Relaxed structures: P4/nmm TmOI(001) on P42/mnm SnO2(100)

6 cells of TmOI(001) on 6 of SnO2(100), with [100] along [01-2]; the film is strained by +4.5% and −1.8% in the plane and −1.2% along its normal. The learned potential PET-MAD placed the film on the substrate, for up to three pairs of terminations. DFT then relaxed up to 6 Å on each side of the interface, with the rest of the substrate held and the rest of the film rigid, and the same atoms of each slab alone.

The interface (24 I, 120 O, 48 Sn and 24 Tm atoms), relaxed in r2SCAN+rVV10:
216
Lattice="6.4097 4.7519 0 -6.4097 9.5039 0 0 0 50.4" pbc="T T F"
O -0.001 1.725 6.707
O -3.206 6.477 6.707
O -0.001 6.477 6.707
O 3.204 6.477 6.707
O -3.206 11.229 6.707
O -0.001 11.229 6.707
Sn 1.601 2.321 7.742
Sn -1.603 7.073 7.742
Sn 1.601 7.073 7.742
Sn 4.806 7.073 7.742
Sn -1.603 11.825 7.742
Sn 1.601 11.825 7.742
O 0 3.425 8.601
O 3.205 3.425 8.601
O -3.205 8.177 8.601
O 0 8.177 8.601
O 3.205 8.177 8.601
O 0 12.929 8.601
O -1.604 5.725 9.259
O 1.601 5.725 9.259
O 4.806 5.725 9.259
O -4.809 10.477 9.259
O -1.604 10.477 9.259
O 1.601 10.477 9.259
Sn -0.001 0.005 10.143
Sn -3.206 4.757 10.143
Sn -0.001 4.757 10.143
Sn 3.203 4.757 10.143
Sn -3.206 9.509 10.143
Sn -0.001 9.509 10.143
O -1.604 3.822 11.051
O 1.601 3.822 11.051
O 4.806 3.822 11.051
O -4.809 8.574 11.051
O -1.604 8.574 11.051
O 1.601 8.574 11.051
O 0 1.451 11.602
O -3.205 6.203 11.602
O 0 6.203 11.602
O 3.205 6.203 11.602
O -3.205 10.955 11.602
O 0 10.955 11.602
Sn -1.602 2.376 12.515
Sn 1.602 2.376 12.515
Sn -4.807 7.128 12.515
Sn -1.602 7.128 12.515
Sn 1.602 7.128 12.515
Sn -1.602 11.88 12.515
O 0 3.3 13.439
O 3.205 3.3 13.439
O -3.205 8.052 13.439
O 0 8.052 13.439
O 3.205 8.052 13.439
O 0 12.803 13.439
O -1.602 5.676 13.968
O 1.602 5.676 13.968
O 4.807 5.676 13.968
O -4.807 10.427 13.968
O -1.602 10.427 13.968
O 1.602 10.427 13.968
Sn 0 0 14.891
Sn -3.205 4.752 14.891
Sn 0 4.752 14.891
Sn 3.205 4.752 14.891
Sn -3.205 9.504 14.891
Sn 0 9.504 14.891
O -1.602 3.828 15.815
O 1.602 3.828 15.815
O 4.807 3.828 15.815
O -4.807 8.58 15.815
O -1.602 8.58 15.815
O 1.602 8.58 15.815
O 0 1.452 16.344
O -3.205 6.204 16.344
O 0 6.204 16.344
O 3.205 6.204 16.344
O -3.205 10.956 16.344
O 0 10.956 16.344
Sn -1.602 2.376 17.267
Sn 1.602 2.376 17.267
Sn -4.807 7.128 17.267
Sn -1.602 7.128 17.267
Sn 1.602 7.128 17.267
Sn -1.602 11.88 17.267
O 0 3.3 18.191
O 3.205 3.3 18.191
O -3.205 8.052 18.191
O 0 8.052 18.191
O 3.205 8.052 18.191
O 0 12.803 18.191
O -1.602 5.676 18.72
O 1.602 5.676 18.72
O 4.807 5.676 18.72
O -4.807 10.427 18.72
O -1.602 10.427 18.72
O 1.602 10.427 18.72
Sn 0 0 19.643
Sn -3.205 4.752 19.643
Sn 0 4.752 19.643
Sn 3.205 4.752 19.643
Sn -3.205 9.504 19.643
Sn 0 9.504 19.643
O -1.602 3.823 20.556
O 1.602 3.823 20.555
O 4.806 3.823 20.555
O -4.806 8.575 20.554
O -1.603 8.576 20.557
O 1.602 8.574 20.555
O 0 1.439 21.113
O -3.2 6.193 21.112
O -0.003 6.193 21.112
O 3.204 6.193 21.11
O -3.205 10.946 21.109
O -0.002 10.946 21.107
Sn -1.603 2.38 22.016
Sn 1.603 2.38 22.015
Sn -4.806 7.132 22.01
Sn -1.601 7.135 22.021
Sn 1.6 7.13 22.016
Sn -1.603 11.884 22.016
O 0.002 3.353 22.899
O 3.202 3.354 22.902
O -3.205 8.106 22.902
O 0.001 8.107 22.905
O 3.201 8.106 22.891
O 0.001 12.86 22.888
O -1.6 5.812 23.578
O 1.601 5.8 23.562
O 4.804 5.811 23.57
O -4.804 10.561 23.567
O -1.606 10.558 23.564
O 1.603 10.562 23.557
Sn -0.001 4.686 24.421
Sn 3.204 4.693 24.42
Sn -3.205 9.442 24.422
Sn 3.205 9.445 24.405
Sn -0.002 9.458 24.416
Sn 0 14.197 24.404
O -1.609 4.031 25.416
O 4.814 4.048 25.418
O -4.815 8.821 25.437
O 1.603 8.846 25.439
O 1.602 4.099 25.467
O -1.599 8.836 25.452
I -0.253 11.13 28.45
I 0.541 2.217 28.457
I 3.751 4.608 28.521
I -1.387 5.561 28.511
I 1.818 7.888 28.546
I -3.465 8.758 28.527
Tm 1.237 5.121 30.414
Tm 4.434 7.482 30.409
Tm -0.892 8.28 30.402
Tm 2.314 10.66 30.4
Tm -3.04 11.445 30.389
Tm 0.169 13.828 30.382
O -0.369 3.92 31.409
O 2.838 6.296 31.435
O -2.496 7.096 31.419
O 0.709 9.479 31.41
O -4.642 10.263 31.405
O 1.243 12.249 31.449
O -1.433 12.632 31.396
O 2.295 3.515 31.458
O 5.503 5.892 31.457
O 0.171 6.702 31.474
O 3.378 9.078 31.464
O -1.958 9.874 31.455
Tm 0.698 2.335 32.471
Tm 3.907 4.703 32.47
Tm -1.432 5.509 32.478
Tm 1.773 7.893 32.478
Tm -3.567 8.683 32.464
Tm -0.361 11.06 32.467
I 1.237 5.112 34.352
I 4.442 7.488 34.352
I -0.899 8.28 34.352
I 2.305 10.656 34.352
I -3.036 11.448 34.352
I 0.169 13.824 34.352
I 0.702 2.342 37.547
I 3.907 4.718 37.547
I -1.434 5.51 37.547
I 1.771 7.886 37.547
I -3.571 8.678 37.547
I -0.366 11.054 37.547
Tm 1.239 5.116 39.427
Tm 4.444 7.492 39.427
Tm -0.897 8.284 39.427
Tm 2.307 10.66 39.427
Tm -3.034 11.452 39.427
Tm 0.171 13.828 39.427
O 2.31 3.532 40.545
O -0.362 3.93 40.499
O 5.515 5.908 40.545
O 2.843 6.306 40.499
O 0.173 6.7 40.545
O -2.498 7.098 40.499
O 3.378 9.076 40.545
O 0.707 9.474 40.499
O -1.963 9.868 40.545
O -4.635 10.266 40.499
O 1.242 12.244 40.545
O -1.43 12.642 40.499
Tm 0.709 2.347 41.617
Tm 3.914 4.723 41.617
Tm -1.428 5.515 41.617
Tm 1.777 7.891 41.617
Tm -3.564 8.683 41.617
Tm -0.359 11.059 41.617
I 1.238 5.114 43.529
I 4.443 7.49 43.529
I -0.899 8.282 43.529
I 2.306 10.658 43.529
I -3.035 11.45 43.529
I 0.17 13.826 43.529

The strained slab of P4/nmm TmOI(001) alone (24 I, 24 O and 24 Tm atoms), relaxed in r2SCAN+rVV10:
72
Lattice="6.4097 4.7519 0 -6.4097 9.5039 0 0 0 28.8" pbc="T T F"
I 0.697 2.338 6.966
I 3.902 4.714 6.966
I -1.439 5.506 6.966
I 1.765 7.882 6.966
I -3.576 8.674 6.966
I -0.371 11.05 6.966
Tm 1.233 5.114 8.854
Tm 4.438 7.49 8.854
Tm -0.904 8.282 8.854
Tm 2.301 10.658 8.854
Tm -3.04 11.45 8.854
Tm 0.165 13.826 8.854
O 2.301 3.529 9.912
O -0.37 3.925 9.867
O 5.506 5.905 9.912
O 2.835 6.301 9.867
O 0.164 6.697 9.912
O -2.506 7.093 9.867
O 3.369 9.073 9.912
O 0.699 9.469 9.867
O -1.972 9.865 9.912
O -4.643 10.261 9.867
O 1.233 12.241 9.912
O -1.438 12.637 9.867
Tm 0.699 2.341 10.928
Tm 3.904 4.718 10.927
Tm -1.438 5.51 10.928
Tm 1.767 7.886 10.928
Tm -3.574 8.678 10.928
Tm -0.37 11.053 10.928
I 1.231 5.111 12.815
I 4.436 7.487 12.815
I -0.905 8.278 12.815
I 2.299 10.655 12.815
I -3.042 11.447 12.815
I 0.163 13.822 12.815
I 0.696 2.34 16.01
I 3.901 4.716 16.01
I -1.44 5.508 16.01
I 1.764 7.884 16.01
I -3.577 8.676 16.01
I -0.372 11.052 16.01
Tm 1.233 5.114 17.89
Tm 4.438 7.49 17.89
Tm -0.904 8.282 17.89
Tm 2.301 10.658 17.89
Tm -3.04 11.45 17.89
Tm 0.165 13.826 17.89
O 2.304 3.53 19.008
O -0.368 3.928 18.962
O 5.509 5.906 19.008
O 2.837 6.304 18.962
O 0.167 6.698 19.008
O -2.505 7.096 18.962
O 3.372 9.074 19.008
O 0.7 9.472 18.962
O -1.969 9.866 19.008
O -4.641 10.264 18.962
O 1.236 12.242 19.008
O -1.436 12.64 18.962
Tm 0.703 2.346 20.081
Tm 3.907 4.722 20.081
Tm -1.434 5.514 20.081
Tm 1.771 7.89 20.081
Tm -3.571 8.681 20.081
Tm -0.366 11.057 20.081
I 1.232 5.112 21.993
I 4.437 7.488 21.993
I -0.905 8.28 21.993
I 2.3 10.656 21.993
I -3.041 11.448 21.993
I 0.164 13.824 21.993
